Relaxed structures from a DFT study of a free-standing 2.94 nm thick (100) film of Pt (Fm-3m); 15 atomic layers

They can include metastable forms, forms that only their symmetry keeps from distorting, and reference structures, such as a clean host or a free molecule. Many lattices were held, and may come from another functional.

A film (15 Pt atoms), relaxed in PBEsol:
15
Lattice="2.7698 0 0 0 2.7698 0 0 0 42.4" pbc="T T F"
Pt 0 0 7.558
Pt 1.385 1.385 9.462
Pt 0 0 11.407
Pt 1.385 1.385 13.364
Pt 0 0 15.324
Pt 1.385 1.385 17.285
Pt 0 0 19.243
Pt 1.385 1.385 21.2
Pt 0 0 23.157
Pt 1.385 1.385 25.115
Pt 0 0 27.076
Pt 1.385 1.385 29.036
Pt 0 0 30.993
Pt 1.385 1.385 32.938
Pt 0 0 34.842
